Relaxed point defects in Ti4NbC4 (I4/m)

Each is one defect in a periodic cell, named by the atoms that it adds and removes. Nearby atoms may have rearranged, and its site needn't be the most stable one. Unless it was free, the lattice is the bulk crystal's, which may come from another functional.

One interstitial H atom (C8HNb2Ti8), relaxed in r2SCAN with the lattice free:
19
Lattice="3.4715 -3.4717 2.1423 6.9424 0 4.2856 -17.3582 3.4729 -2.1394" pbc="T T T"
C -11.744 0.655 0.005
C -4.797 0.652 0.002
Ti -9.579 1.247 0.004
Ti -12.543 2.667 0.003
Nb -6.88 -0.034 0.059
Ti 0.834 -2.229 2.145
C -4.094 -1.424 2.146
C 2.843 -1.425 2.145
Ti -2.131 -0.806 2.148
H 0.063 -0.034 2.145
Ti -4.69 0.737 2.148
C -9.667 1.357 2.147
C -2.718 1.356 2.145
Ti -7.653 2.157 2.146
Nb -6.881 -0.034 4.233
Ti 5.728 -2.734 4.284
Ti 2.763 -1.312 4.288
C -2.017 -0.723 4.288
C 4.923 -0.721 4.288
